Relaxed structures from a DFT study of these cases:
- the reaction O-H* + MoOCl4 → O-MoOCl3* + HCl at a full inhibitor layer of (dimethylamino)trimethylsilane (bound by SiMe3(NMe2) + H* → SiC3H9* + C2H7N; 2.7 per nm²), less one molecule per cell, on amorphous Al2O3 with 7.2 OH per nm²
- MoOCl4 adsorbed on a full inhibitor layer of (dimethylamino)trimethylsilane (bound by SiMe3(NMe2) + H* → SiC3H9* + C2H7N; 2.7 per nm²), less one molecule per cell, on amorphous Al2O3 with 7.2 OH per nm²
- the reaction O-[C3H9Si]* + MoOCl4 → O-MoOCl3* + [C3H9Si]Cl at a full inhibitor layer of (dimethylamino)trimethylsilane (bound by SiMe3(NMe2) + H* → SiC3H9* + C2H7N; 2.7 per nm²), less one molecule per cell, on amorphous Al2O3 with 7.2 OH per nm²
- the reaction O-[C3H9Si]* + MoOCl4 → O-MoCl4(O[C3H9Si])* at a full inhibitor layer of (dimethylamino)trimethylsilane (bound by SiMe3(NMe2) + H* → SiC3H9* + C2H7N; 2.7 per nm²) on amorphous Al2O3 with 7.2 OH per nm²
- the reaction O-H* + MoOCl4 → O-MoOCl3* + HCl at a full inhibitor layer of (dimethylamino)trimethylsilane (bound by SiMe3(NMe2) + H* → SiC3H9* + C2H7N; 2.7 per nm²) on amorphous Al2O3 with 7.2 OH per nm²
- MoOCl4 adsorbed on a full inhibitor layer of (dimethylamino)trimethylsilane (bound by SiMe3(NMe2) + H* → SiC3H9* + C2H7N; 2.7 per nm²) on amorphous Al2O3 with 7.2 OH per nm²

They can include metastable forms and reference structures, such as a clean host or a free molecule. Learned potentials proposed many of the starting structures, and made any amorphous part.

A slab (Al36C6Cl4H30MoO62Si2), relaxed in r2SCAN+rVV10 with the first 52 atoms held:
141
Lattice="10.3634 0 0 -0.0736 10.699 0 0 0 27.5" pbc="T T F"
H 0.559 4.656 6
H 9.607 0.713 6.199
H 5.632 10.403 6.731
O 0.467 5.129 6.829
O 9.748 10.666 6.761
H 9.216 6.821 7.071
O 5.081 10.394 7.52
H 5.85 3.325 7.611
H 1.074 0.032 7.696
O 8.667 6.339 7.703
O 9.895 2.857 7.856
O 7.309 9.059 7.923
O 7.394 1.112 8.008
O 5.21 2.731 8.013
O 2.407 3.369 8.13
Al 9.449 4.684 8.081
Al 1.776 5.05 8.104
O 2.843 6.349 8.106
Al 8.641 10.293 8.097
O 1.708 0.529 8.281
Al 1.059 2.227 8.485
Al 5.694 1.061 8.626
O 7.882 4.029 8.639
O 9.609 8.793 8.656
Al 8.473 2.212 8.85
Al 5.698 9.097 8.78
Al 8.071 7.672 8.858
O 3.776 9.044 9.201
Al 3.864 3.176 9.336
O 0.419 4.942 9.326
O 9.387 0.712 9.424
Al 3.141 7.388 9.432
O 4.031 1.361 9.509
O 6.329 7.542 9.528
Al 2.936 10.63 9.5
O 5.972 10.427 9.972
Al 6.879 4.149 10.114
O 0.801 2.328 10.245
O 5.134 4.168 10.174
Al 10.305 8.272 10.16
O 1.593 7.613 10.329
O 9.011 7.104 10.36
O 7.605 2.534 10.503
O 2.728 4.054 10.619
Al 0.226 0.58 10.739
O 4.096 6.629 10.674
Al 0.954 4.024 10.781
O 1.936 10.629 10.955
O 7.274 5.504 11.122
Al 5.875 6.843 11.183
O 9.971 9.604 11.252
Al 4.009 4.947 11.604
Al 5.881 10.122 11.642
Al 8.891 5.928 11.704
O 10.065 4.556 11.953
Al 8.011 1.815 12.091
Al 1.996 7.277 12.081
O 9.731 1.309 12.205
O 6.372 8.455 12.196
O 4.384 10.546 12.507
O 6.876 0.553 12.584
O 2.477 5.648 12.566
O 5.235 5.974 12.618
O 0.287 7.442 12.673
Al 2.551 10.397 12.686
O 4.494 3.598 12.807
Al 10.102 9.144 12.902
O 2.757 8.528 13.07
O 7.614 3.118 13.175
O 2.304 1.442 13.304
O 8.625 5.938 13.511
O 0.899 10.237 13.521
Al 0.384 1.224 13.717
Al 3.512 2.547 13.801
Al 6.019 3.34 13.802
Al 9.699 4.352 13.825
Al 7.078 8.52 13.875
Al 5.364 0.23 14.047
O 8.828 8.623 13.966
Al 2.259 5.393 14.3
Al 5.148 6.153 14.322
O 0.211 2.89 14.351
Al 9.962 7.056 14.45
O 5.066 1.911 14.499
O 0.558 5.527 14.537
O 2.587 3.712 14.81
O 6.503 7.155 14.799
O 6.629 9.995 14.799
H 1.634 3.34 14.861
O 6.043 4.724 14.916
O 3.503 6.543 14.875
Al 2.866 8.336 14.94
O 3.892 9.996 14.919
O 9.453 0.828 14.957
Al 7.65 5.634 15.107
O 1.004 8.049 15.186
O 8.651 4.166 15.356
Al 8.049 10.659 15.694
Al 9.26 2.515 15.759
O 8.867 6.764 15.942
H 3.928 10.051 15.891
H 0.851 8.344 16.093
O 7.648 1.613 16.29
H 8.558 7.603 16.338
O 3.094 8.547 16.693
H 6.969 1.931 16.892
O 8.465 9.477 16.885
H 0.588 5.63 17.075
O 10.213 2.578 17.2
H 3.106 7.774 17.257
H 2.081 4.759 17.481
Cl 5.073 3.123 17.731
H 0.63 0.37 17.937
C 1.111 5.092 17.868
Cl 5.696 6.216 17.92
H 1.124 9.39 17.953
H 8.284 4.795 18.18
Si 0.081 3.623 18.417
Si 9.026 9.574 18.434
C 0.452 10.103 18.44
H 1.298 5.783 18.695
H 9.434 7.136 18.653
H 8.234 1.125 18.974
C 8.765 4.249 18.998
H 7.814 7.561 19.206
C 8.859 7.885 19.202
H 8.141 3.396 19.281
H 6.932 10.59 19.302
C 8.072 0.123 19.376
H 1.886 2.331 19.527
Mo 5.223 4.607 19.507
H 0.811 10.222 19.466
C 0.932 2.763 19.841
O 3.633 4.88 19.849
H 8.838 4.919 19.855
H 0.316 1.951 20.234
H 9.214 7.886 20.236
H 8.335 0.146 20.437
H 1.133 3.461 20.659
Cl 5.752 2.799 20.798
Cl 6.274 5.926 21.041

A slab (Al36C6Cl4H30MoO62Si2), relaxed in r2SCAN+rVV10 with the first 52 atoms held:
141
Lattice="10.3634 0 0 -0.0736 10.699 0 0 0 27.5" pbc="T T F"
H 0.559 4.656 6
H 9.607 0.713 6.199
H 5.632 10.403 6.731
O 0.467 5.129 6.829
O 9.748 10.666 6.761
H 9.216 6.821 7.071
O 5.081 10.394 7.52
H 5.85 3.325 7.611
H 1.074 0.032 7.696
O 8.667 6.339 7.703
O 9.895 2.857 7.856
O 7.309 9.059 7.923
O 7.394 1.112 8.008
O 5.21 2.731 8.013
O 2.407 3.369 8.13
Al 9.449 4.684 8.081
Al 1.776 5.05 8.104
O 2.843 6.349 8.106
Al 8.641 10.293 8.097
O 1.708 0.529 8.281
Al 1.059 2.227 8.485
Al 5.694 1.061 8.626
O 7.882 4.029 8.639
O 9.609 8.793 8.656
Al 8.473 2.212 8.85
Al 5.698 9.097 8.78
Al 8.071 7.672 8.858
O 3.776 9.044 9.201
Al 3.864 3.176 9.336
O 0.419 4.942 9.326
O 9.387 0.712 9.424
Al 3.141 7.388 9.432
O 4.031 1.361 9.509
O 6.329 7.542 9.528
Al 2.936 10.63 9.5
O 5.972 10.427 9.972
Al 6.879 4.149 10.114
O 0.801 2.328 10.245
O 5.134 4.168 10.174
Al 10.305 8.272 10.16
O 1.593 7.613 10.329
O 9.011 7.104 10.36
O 7.605 2.534 10.503
O 2.728 4.054 10.619
Al 0.226 0.58 10.739
O 4.096 6.629 10.674
Al 0.954 4.024 10.781
O 1.936 10.629 10.955
O 7.274 5.504 11.122
Al 5.875 6.843 11.183
O 9.971 9.604 11.252
Al 4.009 4.947 11.604
Al 5.889 10.113 11.637
Al 8.889 5.922 11.706
O 10.077 4.562 11.961
Al 8.003 1.818 12.097
Al 1.995 7.272 12.073
O 9.726 1.314 12.199
O 6.378 8.449 12.195
O 4.39 10.541 12.486
O 6.873 0.547 12.589
O 2.486 5.654 12.579
O 5.236 5.979 12.619
O 0.303 7.461 12.695
Al 2.556 10.416 12.691
O 4.488 3.612 12.814
Al 10.102 9.159 12.902
O 2.759 8.533 13.041
O 7.587 3.118 13.172
O 2.294 1.46 13.283
O 8.638 5.941 13.511
O 0.898 10.249 13.535
Al 0.366 1.237 13.718
Al 3.497 2.562 13.797
Al 6.006 3.343 13.818
Al 9.725 4.364 13.846
Al 7.082 8.518 13.877
Al 5.374 0.245 14.015
O 8.833 8.628 13.965
Al 2.271 5.409 14.318
Al 5.156 6.157 14.321
O 0.226 2.897 14.371
O 5.044 1.908 14.488
Al 9.972 7.075 14.461
O 0.572 5.553 14.551
O 2.587 3.727 14.813
O 6.509 7.153 14.801
O 6.596 9.981 14.796
O 9.387 0.849 14.91
H 1.627 3.353 14.866
O 6.039 4.73 14.933
O 3.511 6.595 14.871
Al 2.861 8.362 14.873
O 3.774 10.023 14.866
Al 7.661 5.635 15.102
O 1.048 8.082 15.237
O 8.651 4.162 15.348
Al 8.026 10.651 15.702
Al 9.223 2.504 15.778
H 3.716 10.416 15.767
O 8.872 6.773 15.932
H 0.829 8.387 16.129
O 7.586 1.594 16.291
H 8.562 7.613 16.33
O 3.177 8.435 16.741
O 8.528 9.445 16.827
H 7.003 1.813 17.021
H 0.486 5.499 17.138
O 10.142 2.481 17.225
H 2.032 4.679 17.459
O 5.821 8.644 17.606
Cl 4.107 0.376 17.712
C 1.068 4.964 17.893
H 0.83 10.435 17.862
Mo 4.242 8.68 18.129
H 0.966 8.674 18.176
Si 8.982 9.416 18.419
Si 0.12 3.461 18.483
H 8.263 4.575 18.543
C 0.479 9.608 18.487
H 1.268 5.647 18.723
H 9.13 6.961 18.676
H 8.559 1.07 18.916
Cl 4.086 6.537 18.914
H 7.498 7.511 19.078
H 7.132 0.064 19.239
C 8.558 7.759 19.155
C 8.222 0.115 19.323
H 2.035 2.1 19.278
C 8.891 4.055 19.273
H 0.82 9.8 19.508
C 1.133 2.518 19.733
H 8.308 3.231 19.692
H 9.088 4.76 20.085
H 0.564 1.689 20.16
H 8.827 7.75 20.214
Cl 3.981 9.382 20.34
H 8.469 0.103 20.388
H 1.443 3.167 20.557
H 2.314 7.841 21.103
Cl 1.269 7.14 21.388

A slab (Al36C6Cl3H29MoO62Si2), relaxed in r2SCAN+rVV10 with the first 52 atoms held:
139
Lattice="10.3634 0 0 -0.0736 10.699 0 0 0 27.5" pbc="T T F"
H 0.559 4.656 6
H 9.607 0.713 6.199
H 5.632 10.403 6.731
O 0.467 5.129 6.829
O 9.748 10.666 6.761
H 9.216 6.821 7.071
O 5.081 10.394 7.52
H 5.85 3.325 7.611
H 1.074 0.032 7.696
O 8.667 6.339 7.703
O 9.895 2.857 7.856
O 7.309 9.059 7.923
O 7.394 1.112 8.008
O 5.21 2.731 8.013
O 2.407 3.369 8.13
Al 9.449 4.684 8.081
Al 1.776 5.05 8.104
O 2.843 6.349 8.106
Al 8.641 10.293 8.097
O 1.708 0.529 8.281
Al 1.059 2.227 8.485
Al 5.694 1.061 8.626
O 7.882 4.029 8.639
O 9.609 8.793 8.656
Al 8.473 2.212 8.85
Al 5.698 9.097 8.78
Al 8.071 7.672 8.858
O 3.776 9.044 9.201
Al 3.864 3.176 9.336
O 0.419 4.942 9.326
O 9.387 0.712 9.424
Al 3.141 7.388 9.432
O 4.031 1.361 9.509
O 6.329 7.542 9.528
Al 2.936 10.63 9.5
O 5.972 10.427 9.972
Al 6.879 4.149 10.114
O 0.801 2.328 10.245
O 5.134 4.168 10.174
Al 10.305 8.272 10.16
O 1.593 7.613 10.329
O 9.011 7.104 10.36
O 7.605 2.534 10.503
O 2.728 4.054 10.619
Al 0.226 0.58 10.739
O 4.096 6.629 10.674
Al 0.954 4.024 10.781
O 1.936 10.629 10.955
O 7.274 5.504 11.122
Al 5.875 6.843 11.183
O 9.971 9.604 11.252
Al 4.009 4.947 11.604
Al 5.887 10.115 11.638
Al 8.889 5.922 11.705
O 10.077 4.561 11.961
Al 8.003 1.818 12.097
Al 1.995 7.273 12.074
O 9.726 1.315 12.198
O 6.379 8.45 12.192
O 4.389 10.542 12.489
O 6.874 0.547 12.589
O 2.483 5.653 12.576
O 5.236 5.977 12.617
O 0.303 7.46 12.695
Al 2.555 10.415 12.693
O 4.486 3.612 12.816
Al 10.102 9.159 12.902
O 2.759 8.533 13.044
O 7.586 3.118 13.173
O 2.293 1.46 13.284
O 8.639 5.942 13.511
O 0.897 10.249 13.534
Al 0.365 1.237 13.718
Al 3.496 2.56 13.8
Al 6.004 3.342 13.819
Al 9.725 4.366 13.846
Al 7.082 8.518 13.873
Al 5.367 0.241 14.023
O 8.833 8.628 13.964
Al 2.271 5.407 14.315
Al 5.155 6.155 14.319
O 0.223 2.897 14.371
O 5.043 1.907 14.488
Al 9.973 7.076 14.461
O 0.573 5.554 14.554
O 2.587 3.727 14.816
O 6.511 7.151 14.792
O 6.595 9.977 14.796
O 9.385 0.85 14.909
H 1.629 3.353 14.872
O 6.037 4.73 14.935
O 3.511 6.59 14.867
Al 2.865 8.358 14.878
O 3.775 10.02 14.874
Al 7.66 5.637 15.1
O 1.048 8.085 15.236
O 8.65 4.165 15.347
Al 8.022 10.652 15.697
Al 9.216 2.504 15.772
H 3.732 10.399 15.784
O 8.87 6.774 15.933
H 0.823 8.412 16.118
O 7.579 1.594 16.282
H 8.56 7.614 16.331
O 3.192 8.414 16.743
O 8.534 9.453 16.827
H 6.982 1.813 17.001
H 0.491 5.494 17.147
O 10.129 2.481 17.223
H 2.019 4.663 17.511
O 5.863 8.577 17.596
Cl 4.161 0.332 17.714
H 0.799 10.58 17.83
C 1.048 4.958 17.921
Mo 4.284 8.616 18.123
H 1.029 8.829 18.102
Si 9.016 9.45 18.41
C 0.502 9.727 18.447
Si 0.076 3.461 18.488
H 8.238 4.613 18.487
H 9.213 6.991 18.612
H 1.24 5.647 18.747
Cl 4.125 6.443 18.839
H 8.511 1.078 18.949
H 7.116 0.018 19.238
C 8.825 4.065 19.232
H 7.624 7.516 19.179
C 8.685 7.777 19.157
C 8.202 0.104 19.334
H 1.943 2.054 19.314
H 0.864 9.918 19.461
H 8.21 3.242 19.605
C 1.056 2.512 19.763
H 8.996 4.747 20.069
H 0.456 1.712 20.205
H 9.051 7.755 20.188
Cl 4.03 9.277 20.317
H 8.441 0.078 20.4
H 1.389 3.165 20.575

A slab (Al36C6H30O61Si2), relaxed in r2SCAN+rVV10 with the first 52 atoms held:
135
Lattice="10.3634 0 0 -0.0736 10.699 0 0 0 27.5" pbc="T T F"
H 0.559 4.656 6
H 9.607 0.713 6.199
H 5.632 10.403 6.731
O 0.467 5.129 6.829
O 9.748 10.666 6.761
H 9.216 6.821 7.071
O 5.081 10.394 7.52
H 5.85 3.325 7.611
H 1.074 0.032 7.696
O 8.667 6.339 7.703
O 9.895 2.857 7.856
O 7.309 9.059 7.923
O 7.394 1.112 8.008
O 5.21 2.731 8.013
O 2.407 3.369 8.13
Al 9.449 4.684 8.081
Al 1.776 5.05 8.104
O 2.843 6.349 8.106
Al 8.641 10.293 8.097
O 1.708 0.529 8.281
Al 1.059 2.227 8.485
Al 5.694 1.061 8.626
O 7.882 4.029 8.639
O 9.609 8.793 8.656
Al 8.473 2.212 8.85
Al 5.698 9.097 8.78
Al 8.071 7.672 8.858
O 3.776 9.044 9.201
Al 3.864 3.176 9.336
O 0.419 4.942 9.326
O 9.387 0.712 9.424
Al 3.141 7.388 9.432
O 4.031 1.361 9.509
O 6.329 7.542 9.528
Al 2.936 10.63 9.5
O 5.972 10.427 9.972
Al 6.879 4.149 10.114
O 0.801 2.328 10.245
O 5.134 4.168 10.174
Al 10.305 8.272 10.16
O 1.593 7.613 10.329
O 9.011 7.104 10.36
O 7.605 2.534 10.503
O 2.728 4.054 10.619
Al 0.226 0.58 10.739
O 4.096 6.629 10.674
Al 0.954 4.024 10.781
O 1.936 10.629 10.955
O 7.274 5.504 11.122
Al 5.875 6.843 11.183
O 9.971 9.604 11.252
Al 4.009 4.947 11.604
Al 5.879 10.122 11.641
Al 8.893 5.927 11.702
O 10.065 4.551 11.953
Al 8.006 1.817 12.091
Al 1.993 7.276 12.082
O 9.727 1.313 12.203
O 6.37 8.455 12.197
O 4.38 10.544 12.5
O 6.87 0.558 12.58
O 2.479 5.65 12.568
O 5.236 5.975 12.621
O 0.281 7.435 12.668
Al 2.546 10.395 12.687
O 4.495 3.599 12.803
Al 10.098 9.138 12.902
O 2.747 8.53 13.072
O 7.607 3.121 13.176
O 2.298 1.438 13.297
O 8.624 5.928 13.508
O 0.889 10.236 13.526
Al 0.375 1.222 13.716
Al 3.506 2.546 13.788
Al 6.012 3.342 13.807
Al 9.7 4.343 13.824
Al 7.071 8.522 13.878
Al 5.356 0.235 14.039
O 8.822 8.612 13.962
Al 2.26 5.395 14.303
Al 5.143 6.158 14.324
O 0.22 2.886 14.359
Al 9.957 7.045 14.448
O 5.058 1.914 14.497
O 0.556 5.522 14.535
H 1.621 3.336 14.833
O 2.581 3.71 14.793
O 6.502 7.154 14.805
O 6.621 10.004 14.791
O 9.426 0.836 14.948
O 6.036 4.726 14.928
O 3.498 6.553 14.88
Al 2.85 8.344 14.946
O 3.884 10.002 14.907
Al 7.652 5.624 15.091
O 0.987 8.045 15.188
O 8.65 4.154 15.352
Al 8.035 10.662 15.7
Al 9.269 2.513 15.779
O 8.86 6.751 15.94
H 3.896 10.085 15.877
H 0.816 8.376 16.079
O 7.643 1.611 16.327
H 8.538 7.603 16.293
O 3.058 8.604 16.691
O 8.407 9.443 16.859
H 7.088 1.867 17.064
H 0.946 5.51 17.059
O 10.225 2.554 17.21
H 2.917 7.883 17.305
H 2.372 4.497 17.375
C 1.457 4.905 17.813
H 0.1 7.674 18.307
Si 0.312 3.544 18.415
H 8.652 4.934 18.355
H 0.696 9.341 18.445
Si 8.575 9.255 18.485
H 1.744 5.56 18.641
H 7.495 7.021 18.576
H 6.308 8.313 18.787
C -0.057 8.636 18.807
H 8.964 0.973 18.905
C 7.321 7.992 19.046
C 9.157 4.366 19.141
C 8.344 0.186 19.341
H 7.295 0.485 19.254
H 2.075 2.039 19.283
H 8.451 3.632 19.539
C 1.207 2.545 19.717
H 9.4 5.065 19.946
H 0.126 8.475 19.873
H 0.562 1.777 20.149
H 7.357 7.838 20.127
H 8.572 0.126 20.409
H 1.565 3.178 20.533

A slab (Al36C6Cl4H30MoO62Si2), relaxed in r2SCAN+rVV10 with the first 52 atoms held:
141
Lattice="10.3634 0 0 -0.0736 10.699 0 0 0 27.5" pbc="T T F"
H 0.559 4.656 6
H 9.607 0.713 6.199
H 5.632 10.403 6.731
O 0.467 5.129 6.829
O 9.748 10.666 6.761
H 9.216 6.821 7.071
O 5.081 10.394 7.52
H 5.85 3.325 7.611
H 1.074 0.032 7.696
O 8.667 6.339 7.703
O 9.895 2.857 7.856
O 7.309 9.059 7.923
O 7.394 1.112 8.008
O 5.21 2.731 8.013
O 2.407 3.369 8.13
Al 9.449 4.684 8.081
Al 1.776 5.05 8.104
O 2.843 6.349 8.106
Al 8.641 10.293 8.097
O 1.708 0.529 8.281
Al 1.059 2.227 8.485
Al 5.694 1.061 8.626
O 7.882 4.029 8.639
O 9.609 8.793 8.656
Al 8.473 2.212 8.85
Al 5.698 9.097 8.78
Al 8.071 7.672 8.858
O 3.776 9.044 9.201
Al 3.864 3.176 9.336
O 0.419 4.942 9.326
O 9.387 0.712 9.424
Al 3.141 7.388 9.432
O 4.031 1.361 9.509
O 6.329 7.542 9.528
Al 2.936 10.63 9.5
O 5.972 10.427 9.972
Al 6.879 4.149 10.114
O 0.801 2.328 10.245
O 5.134 4.168 10.174
Al 10.305 8.272 10.16
O 1.593 7.613 10.329
O 9.011 7.104 10.36
O 7.605 2.534 10.503
O 2.728 4.054 10.619
Al 0.226 0.58 10.739
O 4.096 6.629 10.674
Al 0.954 4.024 10.781
O 1.936 10.629 10.955
O 7.274 5.504 11.122
Al 5.875 6.843 11.183
O 9.971 9.604 11.252
Al 4.009 4.947 11.604
Al 5.887 10.119 11.634
Al 8.893 5.929 11.707
O 10.069 4.554 11.963
Al 8.007 1.815 12.091
Al 1.989 7.283 12.079
O 9.725 1.307 12.205
O 6.374 8.45 12.184
O 4.382 10.549 12.464
O 6.874 0.557 12.57
O 2.471 5.658 12.562
O 5.235 5.971 12.618
O 0.278 7.442 12.685
Al 2.554 10.401 12.703
O 4.493 3.597 12.796
Al 10.092 9.146 12.905
O 2.751 8.528 13.064
O 7.616 3.096 13.213
O 2.271 1.466 13.255
O 8.628 5.926 13.52
O 0.892 10.234 13.536
Al 0.375 1.212 13.713
Al 3.495 2.543 13.78
Al 6.004 3.346 13.803
Al 9.707 4.363 13.84
Al 7.064 8.524 13.863
Al 5.326 0.248 14.013
O 8.816 8.633 13.978
Al 2.259 5.424 14.298
Al 5.138 6.158 14.322
O 0.155 2.863 14.377
O 5.051 1.92 14.486
Al 9.965 7.062 14.474
O 0.559 5.53 14.56
O 2.588 3.74 14.749
O 6.502 7.154 14.781
O 6.562 9.994 14.762
O 3.756 10.105 14.821
O 9.387 0.779 14.944
H 1.666 3.361 14.873
O 6.039 4.73 14.924
O 3.499 6.571 14.873
Al 2.853 8.37 14.94
Al 7.645 5.645 15.103
O 0.994 8.065 15.212
O 8.643 4.167 15.388
Al 9.156 2.48 15.668
H 3.612 10.371 15.745
Al 7.975 10.619 15.711
O 8.857 6.771 15.942
H 0.806 8.47 16.071
O 7.625 1.599 16.318
H 8.539 7.608 16.334
O 2.411 1.497 16.443
O 3.154 8.651 16.655
O 8.12 9.397 16.926
H 7.047 1.847 17.044
O 10.218 2.436 17.147
H 5.451 7.644 17.213
H 2.9 8.009 17.318
H 6.501 3.775 17.511
H 5.345 10.674 17.493
H 6.845 6.672 17.747
Mo 1.439 1.914 17.751
Cl 2.093 4.163 17.937
C 6.203 7.52 17.995
H 9.306 4.826 18.076
Si 7.151 9.115 18.242
Cl 0.557 10.478 18.181
C 5.881 10.478 18.428
C 6.191 3.854 18.557
H 5.535 4.726 18.616
H 6.404 0.703 18.798
H 5.579 2.986 18.815
H 5.677 7.267 18.921
H 8.647 6.175 19.003
C 8.978 5.138 19.07
H 5.119 10.181 19.154
Si 7.63 4.051 19.731
H 9.847 5.106 19.732
H 9.022 8.304 19.662
Cl 2.526 1.688 19.793
C 8.188 8.999 19.783
Cl 8.489 2.157 19.978
H 8.611 9.967 20.051
H 7.583 8.652 20.625
H 6.593 5.6 21.329
C 7.033 4.601 21.401
H 6.272 3.925 21.793
H 7.854 4.644 22.119

A slab (Al36C3Cl3H21MoO62Si), relaxed in r2SCAN+rVV10 with the first 52 atoms held:
127
Lattice="10.3634 0 0 -0.0736 10.699 0 0 0 27.5" pbc="T T F"
H 0.559 4.656 6
H 9.607 0.713 6.199
H 5.632 10.403 6.731
O 0.467 5.129 6.829
O 9.748 10.666 6.761
H 9.216 6.821 7.071
O 5.081 10.394 7.52
H 5.85 3.325 7.611
H 1.074 0.032 7.696
O 8.667 6.339 7.703
O 9.895 2.857 7.856
O 7.309 9.059 7.923
O 7.394 1.112 8.008
O 5.21 2.731 8.013
O 2.407 3.369 8.13
Al 9.449 4.684 8.081
Al 1.776 5.05 8.104
O 2.843 6.349 8.106
Al 8.641 10.293 8.097
O 1.708 0.529 8.281
Al 1.059 2.227 8.485
Al 5.694 1.061 8.626
O 7.882 4.029 8.639
O 9.609 8.793 8.656
Al 8.473 2.212 8.85
Al 5.698 9.097 8.78
Al 8.071 7.672 8.858
O 3.776 9.044 9.201
Al 3.864 3.176 9.336
O 0.419 4.942 9.326
O 9.387 0.712 9.424
Al 3.141 7.388 9.432
O 4.031 1.361 9.509
O 6.329 7.542 9.528
Al 2.936 10.63 9.5
O 5.972 10.427 9.972
Al 6.879 4.149 10.114
O 0.801 2.328 10.245
O 5.134 4.168 10.174
Al 10.305 8.272 10.16
O 1.593 7.613 10.329
O 9.011 7.104 10.36
O 7.605 2.534 10.503
O 2.728 4.054 10.619
Al 0.226 0.58 10.739
O 4.096 6.629 10.674
Al 0.954 4.024 10.781
O 1.936 10.629 10.955
O 7.274 5.504 11.122
Al 5.875 6.843 11.183
O 9.971 9.604 11.252
Al 4.009 4.947 11.604
Al 5.89 10.116 11.633
Al 8.893 5.93 11.709
O 10.071 4.555 11.967
Al 8.006 1.814 12.09
Al 1.987 7.284 12.078
O 9.725 1.308 12.207
O 6.374 8.446 12.183
O 4.383 10.548 12.455
O 6.878 0.552 12.57
O 2.469 5.659 12.559
O 5.234 5.97 12.619
O 0.275 7.444 12.688
Al 2.554 10.401 12.711
O 4.493 3.596 12.793
Al 10.089 9.148 12.906
O 2.752 8.524 13.064
O 2.265 1.471 13.248
O 7.611 3.095 13.209
O 8.627 5.928 13.521
O 0.889 10.235 13.54
Al 0.373 1.214 13.714
Al 3.49 2.546 13.773
Al 6.001 3.347 13.8
Al 9.709 4.366 13.843
Al 7.059 8.518 13.862
Al 5.316 0.248 14.005
O 8.812 8.64 13.982
Al 2.258 5.425 14.293
Al 5.137 6.154 14.323
O 0.156 2.863 14.388
O 5.046 1.921 14.484
Al 9.964 7.064 14.48
O 0.559 5.533 14.562
O 2.586 3.742 14.745
O 6.498 7.152 14.786
O 6.542 9.985 14.757
O 3.72 10.131 14.794
O 9.383 0.78 14.95
H 1.662 3.363 14.865
O 6.036 4.725 14.927
O 3.497 6.568 14.871
Al 2.854 8.368 14.937
Al 7.643 5.644 15.105
O 0.998 8.065 15.219
O 8.642 4.168 15.384
Al 9.14 2.481 15.664
H 3.558 10.416 15.709
Al 7.961 10.615 15.694
O 8.855 6.771 15.944
H 0.806 8.487 16.069
O 7.59 1.605 16.275
H 8.535 7.605 16.339
O 2.373 1.515 16.403
O 3.193 8.656 16.64
H 6.907 1.889 16.885
O 8.12 9.405 16.918
O 10.156 2.397 17.181
H 5.566 7.552 17.242
H 2.966 8.007 17.306
H 5.355 10.644 17.534
Mo 1.408 1.901 17.727
Cl 2.037 4.146 17.922
H 6.958 6.656 17.912
C 6.278 7.5 18.067
Cl 0.585 10.426 18.104
Si 7.192 9.119 18.263
C 5.927 10.489 18.455
H 6.458 0.735 18.762
H 5.713 7.286 18.979
H 5.194 10.229 19.223
H 9.061 8.283 19.648
Cl 2.446 1.666 19.784
C 8.266 9.021 19.778
H 8.74 9.975 20.012
H 7.671 8.717 20.643
